Relaxed structures: Im-3m W(110) on P-3m1 ZrTe2(0001)

8 cells of W(110) on 4 of ZrTe2(0001), with [3-31] along [1-100]; the film is strained by +1.5% and −3.9% in the plane and +1.0% along its normal. The learned potential PET-MAD placed the film on the substrate, for up to three pairs of terminations. DFT then relaxed up to 6 Å on each side of the interface, with the rest of the substrate held and the rest of the film rigid, and the same atoms of each slab alone.

The interface (Te16W48Zr8), relaxed in r2SCAN+rVV10:
72
Lattice="0 6.9083 0 -7.977 0 0 0 0 38.4" pbc="T T F"
Te -5.989 1.147 7.215
Te -2.001 1.147 7.215
Te -3.995 4.601 7.215
Te -0.006 4.601 7.215
Zr -5.996 3.439 8.983
Zr -2.008 3.439 8.983
Zr -4.002 6.893 8.983
Zr -0.013 6.893 8.983
Te -4 2.299 10.746
Te -0.012 2.299 10.746
Te -5.995 5.753 10.746
Te -2.006 5.753 10.746
Te -1.94 1.11 13.936
Te -4.008 4.615 13.906
Te -0.03 4.622 13.901
Te -6.012 1.182 13.977
Zr -3.985 0.026 15.613
Zr -2.022 3.447 15.624
Zr -6.013 3.556 15.667
Zr -7.952 6.84 15.722
Te -4.021 2.324 17.377
Te -0.069 2.299 17.474
Te -5.886 5.801 17.558
Te -1.974 5.677 17.652
W -2.296 3.822 20.027
W -6.265 0.361 20.091
W -1.263 1.225 20.069
W -4.271 2.089 20.077
W -7.268 2.953 20.08
W -5.298 4.679 20.07
W -0.297 5.54 20.094
W -3.275 6.419 20.072
W -7.77 0.799 22.276
W -2.777 1.656 22.277
W -5.774 2.523 22.299
W -0.791 3.386 22.265
W -3.772 4.238 22.265
W -6.767 5.106 22.286
W -1.791 5.975 22.264
W -4.785 6.843 22.282
W -6.272 0.36 24.533
W -1.288 1.227 24.527
W -4.277 2.09 24.533
W -7.273 2.953 24.53
W -2.285 3.819 24.525
W -5.274 4.682 24.533
W -0.29 5.544 24.526
W -3.283 6.404 24.528
W -7.768 0.794 26.785
W -2.783 1.657 26.785
W -5.774 2.521 26.785
W -0.788 3.384 26.785
W -3.78 4.248 26.785
W -6.771 5.111 26.785
W -1.786 5.975 26.785
W -4.777 6.838 26.785
W -6.271 0.36 29.03
W -1.285 1.224 29.03
W -4.276 2.087 29.03
W -7.268 2.951 29.03
W -2.282 3.814 29.03
W -5.274 4.678 29.03
W -0.288 5.542 29.03
W -3.279 6.405 29.03
W -7.762 0.788 31.203
W -2.776 1.652 31.203
W -5.768 2.515 31.203
W -0.782 3.379 31.203
W -3.773 4.242 31.203
W -6.765 5.106 31.203
W -1.779 5.969 31.203
W -4.77 6.833 31.203

The strained slab of Im-3m W(110) alone (W48), relaxed in r2SCAN+rVV10:
48
Lattice="0 6.9083 0 -7.977 0 0 0 0 25.6" pbc="T T F"
W -6.268 0.344 7.226
W -1.282 1.208 7.226
W -4.273 2.071 7.226
W -7.265 2.935 7.226
W -2.279 3.798 7.226
W -5.271 4.662 7.226
W -0.285 5.526 7.226
W -3.276 6.389 7.226
W -7.765 0.777 9.414
W -2.779 1.64 9.414
W -5.771 2.504 9.414
W -0.785 3.367 9.414
W -3.776 4.231 9.414
W -6.768 5.094 9.414
W -1.782 5.958 9.414
W -4.773 6.821 9.414
W -6.27 0.346 11.677
W -1.284 1.209 11.677
W -4.276 2.072 11.677
W -7.267 2.936 11.677
W -2.281 3.8 11.677
W -5.273 4.663 11.677
W -0.287 5.527 11.677
W -3.278 6.39 11.677
W -7.766 0.778 13.929
W -2.78 1.641 13.929
W -5.772 2.505 13.929
W -0.786 3.368 13.929
W -3.777 4.232 13.929
W -6.769 5.095 13.929
W -1.783 5.959 13.929
W -4.775 6.822 13.929
W -6.268 0.344 16.175
W -1.283 1.208 16.175
W -4.274 2.071 16.175
W -7.265 2.935 16.175
W -2.28 3.798 16.175
W -5.271 4.662 16.175
W -0.285 5.526 16.175
W -3.277 6.389 16.175
W -7.759 0.772 18.347
W -2.774 1.636 18.347
W -5.765 2.499 18.347
W -0.779 3.363 18.347
W -3.771 4.226 18.347
W -6.762 5.09 18.347
W -1.777 5.953 18.347
W -4.768 6.817 18.347
